Relaxed structures: Pm-3m SrMg(110) on Fm-3m Cu(110)

4 cells of SrMg(110) on 11 of Cu(110), with [001] along [3-3-2]; the film is strained by +0.1% and +0.1% in the plane and −0.2% along its normal. The learned potential PET-MAD placed the film on the substrate, for up to three pairs of terminations. DFT then relaxed up to 6 Å on each side of the interface, with the rest of the substrate held and the rest of the film rigid, and the same atoms of each slab alone.

The interface (110 Cu, 16 Mg and 16 Sr atoms), relaxed in r2SCAN+rVV10:
142
Lattice="-7.5718 -3.5694 0 5.0479 -10.7081 0 0 0 35.84" pbc="T T F"
Cu -1.258 -12.495 6.862
Cu -3.782 -8.925 6.862
Cu -1.258 -8.925 6.862
Cu 1.266 -8.925 6.862
Cu 3.789 -8.925 6.862
Cu -6.306 -5.356 6.862
Cu -3.782 -5.356 6.862
Cu -1.258 -5.356 6.862
Cu 1.266 -5.356 6.862
Cu -3.782 -1.787 6.862
Cu -1.258 -1.787 6.862
Cu -2.52 -10.71 7.997
Cu 0.004 -10.71 7.997
Cu 2.528 -10.71 7.997
Cu -5.044 -7.141 7.997
Cu -2.52 -7.141 7.997
Cu 0.004 -7.141 7.997
Cu 2.528 -7.141 7.997
Cu -7.568 -3.571 7.997
Cu -5.044 -3.571 7.997
Cu -2.52 -3.571 7.997
Cu 0.004 -3.571 7.997
Cu -1.257 -12.493 9.295
Cu -3.781 -8.923 9.295
Cu -1.257 -8.923 9.295
Cu 1.267 -8.923 9.295
Cu 3.791 -8.923 9.295
Cu -6.305 -5.354 9.295
Cu -3.781 -5.354 9.295
Cu -1.257 -5.354 9.295
Cu 1.267 -5.354 9.295
Cu -3.781 -1.784 9.295
Cu -1.257 -1.784 9.295
Cu -2.523 -10.708 10.53
Cu 0.001 -10.708 10.53
Cu 2.525 -10.708 10.53
Cu -5.046 -7.139 10.53
Cu -2.523 -7.139 10.53
Cu 0.001 -7.139 10.53
Cu 2.525 -7.139 10.53
Cu -7.57 -3.57 10.53
Cu -5.046 -3.57 10.53
Cu -2.523 -3.57 10.53
Cu 0.001 -3.57 10.53
Cu -1.262 -12.493 11.768
Cu -3.786 -8.924 11.768
Cu -1.262 -8.924 11.768
Cu 1.262 -8.924 11.768
Cu 3.786 -8.924 11.768
Cu -6.31 -5.354 11.768
Cu -3.786 -5.354 11.768
Cu -1.262 -5.354 11.768
Cu 1.262 -5.354 11.768
Cu -3.786 -1.785 11.768
Cu -1.262 -1.785 11.768
Cu -2.526 -10.709 13.021
Cu -0.001 -10.704 13.017
Cu 2.525 -10.704 13.033
Cu -5.052 -7.143 13.032
Cu -2.527 -7.142 13.016
Cu -0.001 -7.139 13.022
Cu 2.523 -7.139 13.031
Cu -5.049 -3.573 13.021
Cu -2.525 -3.565 13.021
Cu -0.006 -3.563 13.041
Cu 0.004 -0.007 13.041
Cu -1.262 -12.494 14.279
Cu 1.258 -12.481 14.288
Cu -3.797 -8.934 14.29
Cu -1.265 -8.922 14.276
Cu 1.267 -8.912 14.291
Cu 3.791 -8.922 14.296
Cu -6.316 -5.366 14.307
Cu -3.788 -5.364 14.286
Cu -1.268 -5.352 14.279
Cu 1.251 -5.356 14.296
Cu -1.262 -1.772 14.307
Cu -2.512 -10.709 15.516
Cu 0.005 -10.686 15.492
Cu 2.525 -10.682 15.539
Cu -5.058 -7.165 15.536
Cu -2.539 -7.157 15.491
Cu -0.022 -7.136 15.519
Cu 2.52 -7.139 15.542
Cu -5.049 -3.586 15.49
Cu -2.531 -3.549 15.492
Cu -0.007 -3.565 15.561
Cu -0.001 -0.005 15.562
Cu -1.227 -12.505 16.758
Cu 1.311 -12.447 16.819
Cu -3.767 -9.002 16.824
Cu -1.27 -8.919 16.848
Cu 3.781 -8.904 16.815
Cu 1.232 -8.841 16.825
Cu -3.849 -5.395 16.811
Cu 1.257 -5.38 16.816
Cu -1.306 -5.34 16.76
Cu -6.328 -5.383 16.876
Cu -1.254 -1.756 16.877
Cu 0.045 -10.673 17.911
Cu -2.588 -7.157 17.91
Cu -2.582 -3.632 17.9
Cu -5.006 -3.506 17.896
Cu -2.44 -10.83 17.994
Cu 2.51 -10.582 18.027
Cu -5.048 -7.262 18.02
Cu -0.096 -7.021 18.006
Cu 2.524 -7.141 18.11
Cu -0.06 -3.6 18.078
Cu -7.517 -3.543 18.081
Mg -0.644 -12.358 19.645
Mg -1.846 -5.478 19.639
Mg 3.898 -9.008 19.734
Mg 1.172 -5.268 19.735
Sr -3.084 -9.066 20.144
Sr -5.548 -5.212 20.123
Sr -1.975 -1.928 20.115
Sr 0.597 -8.779 20.165
Mg 2.59 -7.193 22.747
Mg -3.728 -3.629 22.899
Sr -1.893 -12.61 22.997
Sr -0.601 -5.464 23.001
Mg -1.292 -9.038 23.226
Mg -0.024 -1.895 23.183
Sr 1.875 -10.755 23.25
Sr -4.416 -7.203 23.252
Sr -3.163 -9.893 25.989
Sr 0.623 -8.109 25.989
Sr -5.687 -4.539 25.989
Sr -1.901 -2.755 25.989
Mg -0.004 -11.678 26.093
Mg 3.781 -9.893 26.093
Mg -2.528 -6.324 26.093
Mg 1.258 -4.539 26.093
Mg -1.265 -9.006 28.789
Mg 2.521 -7.222 28.789
Mg -3.789 -3.652 28.789
Mg -0.003 -1.868 28.789
Sr -1.898 -12.577 28.992
Sr 1.888 -10.793 28.992
Sr -4.422 -7.223 28.992
Sr -0.636 -5.438 28.992

The strained slab of Pm-3m SrMg(110) alone (16 Mg and 16 Sr atoms), relaxed in r2SCAN+rVV10:
32
Lattice="-7.5718 -3.5694 0 5.0479 -10.7081 0 0 0 22.4" pbc="T T F"
Sr -3.546 -9.062 6.605
Sr -2.284 -1.925 6.608
Sr 0.52 -7.879 6.889
Sr -5.789 -4.309 6.89
Mg -0.701 -11.275 7.213
Mg 3.919 -9.096 7.211
Mg -2.39 -5.526 7.21
Mg 0.563 -4.137 7.213
Mg -1.552 -9.155 9.591
Mg 2.823 -7.09 9.587
Mg -3.487 -3.522 9.589
Mg -0.289 -2.016 9.592
Sr 1.797 -10.585 9.862
Sr -4.512 -7.016 9.862
Sr -1.799 -12.774 10.082
Sr -0.538 -5.636 10.081
Sr -3.161 -9.896 12.808
Sr 0.625 -8.111 12.808
Sr -5.685 -4.542 12.808
Sr -1.899 -2.757 12.808
Mg -0.003 -11.68 12.911
Mg 3.783 -9.896 12.911
Mg -2.527 -6.326 12.911
Mg 1.259 -4.542 12.911
Mg -1.263 -9.009 15.607
Mg 2.522 -7.224 15.607
Mg -3.787 -3.655 15.607
Mg -0.001 -1.87 15.607
Sr -1.896 -12.58 15.811
Sr 1.89 -10.795 15.811
Sr -4.42 -7.226 15.811
Sr -0.634 -5.441 15.811
